Relaxed structures from a DFT study of a single Al adatom on Al(111) with Co in a quarter of its top layer

They can include metastable forms and reference structures, such as a clean host or a free molecule. Learned potentials proposed many of the starting structures, and made any amorphous part.

A clean slab (Al60Co4), relaxed in r2SCAN+rVV10 with the first 32 atoms held:
64
Lattice="11.284 0 0 5.642 9.7722 0 0 0 22.4" pbc="T T F"
Al 1.41 0.814 2
Al 4.231 0.814 2
Al 7.052 0.814 2
Al 9.873 0.814 2
Al 2.821 3.257 2
Al 5.642 3.257 2
Al 8.463 3.257 2
Al 11.284 3.257 2
Al 4.231 5.7 2
Al 7.052 5.7 2
Al 9.873 5.7 2
Al 12.694 5.7 2
Al 5.642 8.143 2
Al 8.463 8.143 2
Al 11.284 8.143 2
Al 14.105 8.143 2
Al 2.821 1.628 4.303
Al 5.642 1.628 4.303
Al 8.463 1.628 4.303
Al 11.284 1.628 4.303
Al 4.231 4.071 4.303
Al 7.052 4.071 4.303
Al 9.873 4.071 4.303
Al 12.694 4.071 4.303
Al 5.642 6.514 4.303
Al 8.463 6.514 4.303
Al 11.284 6.514 4.303
Al 14.105 6.514 4.303
Al 7.052 8.957 4.303
Al 9.873 8.957 4.303
Al 12.694 8.957 4.303
Al 15.515 8.957 4.303
Al 4.231 2.443 6.514
Al 9.873 2.443 6.514
Al 7.052 7.329 6.514
Al 12.694 7.329 6.514
Al 0.014 0.007 6.591
Al 2.807 0.008 6.594
Al 5.656 0.007 6.591
Al 8.449 0.008 6.593
Al 1.411 2.427 6.591
Al 7.053 2.427 6.591
Al 2.835 4.893 6.591
Al 5.628 4.894 6.594
Al 8.477 4.893 6.591
Al 11.27 4.894 6.593
Al 4.232 7.313 6.591
Al 9.874 7.313 6.591
Co 1.407 0.816 8.53
Co 7.05 0.815 8.529
Co 4.228 5.702 8.53
Co 9.871 5.702 8.529
Al 4.235 0.831 8.826
Al 9.877 0.831 8.826
Al 2.838 3.247 8.828
Al 5.629 3.245 8.826
Al 8.48 3.247 8.828
Al 11.271 3.245 8.826
Al 7.056 5.718 8.826
Al 12.698 5.717 8.826
Al 5.659 8.133 8.828
Al 8.45 8.131 8.826
Al 11.301 8.133 8.828
Al 14.092 8.131 8.826

A clean slab (Al60Co4), relaxed in PBEsol with the first 32 atoms held:
64
Lattice="11.3542 0 0 5.6771 9.833 0 0 0 22.5393" pbc="T T F"
Al 1.419 0.819 2.012
Al 4.258 0.819 2.012
Al 7.096 0.819 2.012
Al 9.935 0.819 2.012
Al 2.838 3.277 2.012
Al 5.677 3.277 2.012
Al 8.515 3.277 2.012
Al 11.354 3.277 2.012
Al 4.258 5.736 2.012
Al 7.096 5.736 2.012
Al 9.935 5.736 2.012
Al 12.773 5.736 2.012
Al 5.677 8.194 2.012
Al 8.515 8.194 2.012
Al 11.354 8.194 2.012
Al 14.192 8.194 2.012
Al 2.838 1.638 4.33
Al 5.677 1.638 4.33
Al 8.515 1.638 4.33
Al 11.354 1.638 4.33
Al 4.258 4.097 4.33
Al 7.096 4.097 4.33
Al 9.935 4.097 4.33
Al 12.773 4.097 4.33
Al 5.677 6.555 4.33
Al 8.515 6.555 4.33
Al 11.354 6.555 4.33
Al 14.193 6.555 4.33
Al 7.096 9.013 4.33
Al 9.935 9.013 4.33
Al 12.773 9.013 4.33
Al 15.612 9.013 4.33
Al 4.271 2.45 6.515
Al 9.948 2.45 6.515
Al 7.109 7.367 6.515
Al 12.786 7.367 6.515
Al 2.811 0.015 6.648
Al 8.488 0.015 6.648
Al 1.428 2.445 6.594
Al 7.105 2.445 6.594
Al 2.854 4.915 6.594
Al 5.65 4.932 6.648
Al 8.531 4.915 6.594
Al 11.327 4.932 6.648
Al 4.267 7.361 6.594
Al 9.944 7.361 6.594
Al 5.693 9.831 6.594
Al 11.37 9.831 6.594
Co 1.318 0.877 8.437
Co 6.995 0.877 8.437
Co 4.157 5.794 8.437
Co 9.834 5.794 8.437
Al 4.343 0.81 8.835
Al 10.02 0.81 8.835
Al 2.906 3.238 8.809
Al 5.727 3.208 8.835
Al 8.584 3.238 8.809
Al 11.404 3.208 8.835
Al 7.181 5.727 8.835
Al 12.858 5.727 8.835
Al 8.566 8.124 8.835
Al 14.243 8.124 8.835
Al 5.745 8.154 8.809
Al 11.422 8.154 8.809

A clean slab (Al60Co4), relaxed in PBEsol with the first 32 atoms held:
64
Lattice="11.3542 0 0 5.6771 9.833 0 0 0 22.5393" pbc="T T F"
Al 1.419 0.819 2.012
Al 4.258 0.819 2.012
Al 7.096 0.819 2.012
Al 9.935 0.819 2.012
Al 2.838 3.277 2.012
Al 5.677 3.277 2.012
Al 8.515 3.277 2.012
Al 11.354 3.277 2.012
Al 4.258 5.736 2.012
Al 7.096 5.736 2.012
Al 9.935 5.736 2.012
Al 12.773 5.736 2.012
Al 5.677 8.194 2.012
Al 8.515 8.194 2.012
Al 11.354 8.194 2.012
Al 14.192 8.194 2.012
Al 2.838 1.638 4.33
Al 5.677 1.638 4.33
Al 8.515 1.638 4.33
Al 11.354 1.638 4.33
Al 4.258 4.097 4.33
Al 7.096 4.097 4.33
Al 9.935 4.097 4.33
Al 12.773 4.097 4.33
Al 5.677 6.555 4.33
Al 8.515 6.555 4.33
Al 11.354 6.555 4.33
Al 14.193 6.555 4.33
Al 7.096 9.013 4.33
Al 9.935 9.013 4.33
Al 12.773 9.013 4.33
Al 15.612 9.013 4.33
Al 7.134 2.522 6.468
Al 9.93 2.453 6.538
Al 8.533 4.843 6.525
Al 5.565 4.956 6.479
Al 15.582 7.512 6.531
Al 11.327 0.11 6.624
Al 1.569 2.555 6.57
Al 11.464 4.91 6.568
Al 7.058 7.27 6.562
Al 11.238 9.753 6.599
Al 4.377 2.444 6.709
Al 9.912 7.225 6.736
Al 12.87 7.46 6.661
Al 8.37 9.685 6.652
Al 8.324 0.275 7.493
Co 6.173 1.479 8.295
Co 5.455 6.456 8.295
Co 1.439 1.05 8.418
Co 9.903 5.22 8.414
Al 3.269 5.439 8.428
Al 8.45 2.983 8.832
Al 11.4 3.29 8.843
Al 5.55 3.831 8.931
Al 3.922 0.406 8.959
Al 2.838 2.895 9.038
Al 7.635 5.792 9.007
Al 12.073 6.153 8.966
Al 6.73 8.535 8.973
Al 10.474 0.801 9.125
Al 15.108 8.102 9.117
Al 12.104 8.979 9.112
Al 9.72 7.473 9.403

A clean slab (Al60Co4), relaxed in RPBE with the first 32 atoms held:
64
Lattice="11.4993 0 0 5.7497 9.9587 0 0 0 22.8274" pbc="T T F"
Al 1.437 0.83 2.038
Al 4.312 0.83 2.038
Al 7.187 0.83 2.038
Al 10.062 0.83 2.038
Al 2.875 3.319 2.038
Al 5.749 3.319 2.038
Al 8.624 3.319 2.038
Al 11.499 3.319 2.038
Al 4.312 5.809 2.038
Al 7.187 5.809 2.038
Al 10.062 5.809 2.038
Al 12.937 5.809 2.038
Al 5.749 8.299 2.038
Al 8.624 8.299 2.038
Al 11.499 8.299 2.038
Al 14.374 8.299 2.038
Al 2.875 1.659 4.385
Al 5.749 1.659 4.385
Al 8.624 1.659 4.385
Al 11.499 1.659 4.385
Al 4.312 4.149 4.385
Al 7.187 4.149 4.385
Al 10.062 4.149 4.385
Al 12.936 4.149 4.385
Al 5.749 6.639 4.385
Al 8.624 6.639 4.385
Al 11.499 6.639 4.385
Al 14.374 6.639 4.385
Al 7.187 9.128 4.385
Al 10.062 9.128 4.385
Al 12.937 9.128 4.385
Al 15.811 9.128 4.385
Al 4.321 2.484 6.595
Al 10.071 2.484 6.595
Al 7.196 7.463 6.595
Al 12.946 7.463 6.595
Al 0.014 0 6.676
Al 2.851 0.013 6.716
Al 5.764 0 6.676
Al 8.601 0.013 6.716
Al 1.444 2.477 6.676
Al 7.194 2.477 6.676
Al 2.889 4.979 6.676
Al 5.726 4.992 6.716
Al 8.639 4.979 6.676
Al 11.476 4.992 6.716
Al 4.319 7.456 6.676
Al 10.069 7.456 6.676
Co 1.356 0.876 8.557
Co 7.106 0.876 8.557
Co 4.231 5.856 8.557
Co 9.981 5.856 8.557
Al 4.377 0.828 8.942
Al 10.127 0.828 8.942
Al 2.934 3.285 8.924
Al 5.783 3.264 8.942
Al 8.683 3.285 8.924
Al 11.533 3.264 8.942
Al 7.252 5.807 8.942
Al 13.002 5.807 8.942
Al 8.658 8.243 8.942
Al 14.408 8.243 8.942
Al 5.808 8.264 8.924
Al 11.558 8.264 8.924

A clean slab (Al60Co4), relaxed in RPBE with the first 32 atoms held:
64
Lattice="11.4993 0 0 5.7497 9.9587 0 0 0 22.8274" pbc="T T F"
Al 1.437 0.83 2.038
Al 4.312 0.83 2.038
Al 7.187 0.83 2.038
Al 10.062 0.83 2.038
Al 2.875 3.319 2.038
Al 5.749 3.319 2.038
Al 8.624 3.319 2.038
Al 11.499 3.319 2.038
Al 4.312 5.809 2.038
Al 7.187 5.809 2.038
Al 10.062 5.809 2.038
Al 12.937 5.809 2.038
Al 5.749 8.299 2.038
Al 8.624 8.299 2.038
Al 11.499 8.299 2.038
Al 14.374 8.299 2.038
Al 2.875 1.659 4.385
Al 5.749 1.659 4.385
Al 8.624 1.659 4.385
Al 11.499 1.659 4.385
Al 4.312 4.149 4.385
Al 7.187 4.149 4.385
Al 10.062 4.149 4.385
Al 12.936 4.149 4.385
Al 5.749 6.639 4.385
Al 8.624 6.639 4.385
Al 11.499 6.639 4.385
Al 14.374 6.639 4.385
Al 7.187 9.128 4.385
Al 10.062 9.128 4.385
Al 12.937 9.128 4.385
Al 15.811 9.128 4.385
Al 10.058 2.486 6.617
Al 1.6 2.588 6.65
Al 7.231 2.556 6.553
Al 8.642 4.906 6.609
Al 5.627 5.027 6.559
Al 11.61 4.972 6.644
Al 7.146 7.366 6.641
Al 15.771 7.604 6.62
Al 11.463 0.112 6.705
Al 13.027 7.556 6.732
Al 8.471 9.811 6.725
Al 11.377 9.874 6.68
Al 4.442 2.485 6.774
Al 10.027 7.324 6.822
Al 8.432 0.284 7.585
Co 6.242 1.496 8.412
Co 5.526 6.541 8.422
Co 1.457 1.061 8.536
Co 10.041 5.283 8.533
Al 3.328 5.515 8.664
Al 8.578 3.028 8.949
Al 11.576 3.326 8.951
Al 5.647 3.898 9.043
Al 3.966 0.358 9.072
Al 2.937 2.901 9.134
Al 7.749 5.88 9.131
Al 12.248 6.234 9.068
Al 6.796 8.65 9.09
Al 10.596 0.826 9.246
Al 15.292 8.232 9.242
Al 12.279 9.079 9.224
Al 9.875 7.558 9.542
